Relaxed surfaces of Pd2CuIn (I4/mmm)

Miller indices refer to the conventional cell with roughly a = 4.2 Å, c = 7.3 Å. A slab's termination, or an adsorbate's site, needn't be the most stable one. Unless it was free, the lattice is the bulk crystal's, which may come from another functional.

A (112) slab (7 Cu, 7 In and 14 Pd atoms), relaxed in r2SCAN:
28
Lattice="4.6449 0 0 0 5.7913 0 0 0 27.9246" pbc="T T F"
In 0.106 2.896 7.018
Cu 0.13 0 7.242
Pd 2.448 1.441 7.269
Pd 2.448 4.351 7.269
Pd 0.521 1.459 9.414
Cu 2.871 2.896 9.448
Pd 0.521 4.332 9.414
In 2.855 0 9.484
Cu 1.052 0 11.698
Pd 3.383 1.454 11.713
In 1.059 2.896 11.673
Pd 3.383 4.337 11.713
In 3.874 0 13.962
Pd 1.552 1.456 13.962
Cu 3.874 2.896 13.962
Pd 1.552 4.335 13.962
Cu 2.052 0 16.226
Pd 4.365 1.454 16.212
Pd 4.365 4.337 16.212
In 2.045 2.896 16.251
In 0.249 0 18.44
Pd 2.583 1.459 18.511
Cu 0.233 2.896 18.476
Pd 2.583 4.332 18.511
Cu 2.973 0 20.682
Pd 0.656 1.441 20.655
Pd 0.656 4.351 20.655
In 2.997 2.896 20.907

A (100) slab (7 Cu, 7 In and 14 Pd atoms), relaxed in r2SCAN:
28
Lattice="4.095 0 0 0 7.2637 0 0 0 26.6251" pbc="T T F"
In 0 3.632 7.021
Cu 0 0 7.307
Pd 2.048 1.851 7.253
Pd 2.048 5.412 7.253
In 2.048 0 9.216
Pd 0 1.85 9.213
Cu 2.048 3.632 9.209
Pd 0 5.414 9.213
Cu 0 0 11.262
Pd 2.048 1.816 11.257
In 0 3.632 11.272
Pd 2.048 5.447 11.257
In 2.048 0 13.313
Pd 0 1.812 13.313
Cu 2.048 3.632 13.313
Pd 0 5.451 13.313
Cu 0 0 15.363
Pd 2.048 1.816 15.368
In 0 3.632 15.353
Pd 2.048 5.447 15.368
In 2.048 0 17.41
Pd 0 1.85 17.412
Cu 2.048 3.632 17.416
Pd 0 5.414 17.412
Cu 0 0 19.318
Pd 2.048 1.851 19.372
Pd 2.048 5.412 19.372
In 0 3.632 19.604

A (213) slab (14 Cu, 14 In and 28 Pd atoms), relaxed in r2SCAN:
56
Lattice="9.1568 0 0 -1.8314 9.1075 0 0 0 24.5642" pbc="T T F"
Cu -1.627 8.942 7.477
Pd 1.066 2.369 7.702
In 2.93 0.47 7.791
In 1.919 5.002 7.801
Pd 0.158 7.052 7.758
Pd 3.706 3.011 8.391
Pd 2.827 7.533 8.407
Cu 5.468 0.987 8.714
Cu 4.561 5.546 8.689
Pd 5.493 8.124 9.015
Pd 6.341 3.55 9.069
In 7.264 6.109 9.136
In 8.182 1.609 9.213
Pd -0.017 4.195 9.634
Pd -0.9 8.673 9.838
Cu 1.835 2.159 10.136
Cu 0.949 6.699 10.167
Pd 3.649 0.188 10.5
Pd 2.747 4.763 10.467
In 4.557 2.745 10.903
In 3.666 7.314 10.915
Pd 5.504 5.337 11.138
Pd 6.42 0.776 11.157
Cu 7.343 3.306 11.518
Cu 6.395 7.858 11.558
Pd -0.931 5.903 11.828
Pd 0.008 1.314 11.863
In 0.884 3.877 12.203
In 0.032 8.41 12.361
Pd 2.739 1.866 12.701
Pd 1.846 6.384 12.736
Cu 3.677 4.429 13.006
Cu 2.729 8.981 13.047
Pd 5.484 2.404 13.407
Pd 4.568 6.95 13.426
In 6.406 4.973 13.649
In 7.347 0.434 13.661
Pd 8.255 2.991 14.064
Pd 7.326 7.524 14.098
Cu 0.912 1.02 14.428
Cu -0.034 5.588 14.397
Pd 1.816 3.614 14.726
Pd 0.933 8.092 14.93
In 3.722 1.571 15.351
In 2.809 6.178 15.428
Pd 4.579 4.163 15.549
Pd 3.732 8.737 15.496
Cu 6.436 2.193 15.85
Cu 5.512 6.741 15.875
Pd 8.198 0.168 16.174
Pd 7.245 4.754 16.157
In -0.183 2.71 16.773
Pd 0.758 5.236 16.807
In -1.003 7.285 16.763
Pd 1.681 0.81 16.863
Cu 2.543 3.345 17.087

A (101) slab (4 Cu, 4 In and 8 Pd atoms), relaxed in r2SCAN with the first 6 atoms held:
16
Lattice="4.095 0 0 -2.0475 4.1693 0 0 0 27.717" pbc="T T F"
In 0 1.153 11.629
Pd 2.048 2.734 12.521
Cu 2.048 0.147 13.413
Pd 0 1.729 14.304
In 2.048 3.311 15.196
Pd 2.048 0.723 16.088
Pd 2.048 1.688 7.389
In 0 3.249 7.94
Pd 0 0.591 8.964
Cu 2.048 2.202 9.89
Pd 0 3.748 10.733
Cu 0 2.275 16.971
Pd 2.048 3.862 17.83
In 2.048 1.284 18.852
Pd 0 2.838 19.612
Cu 0 0.186 20.306
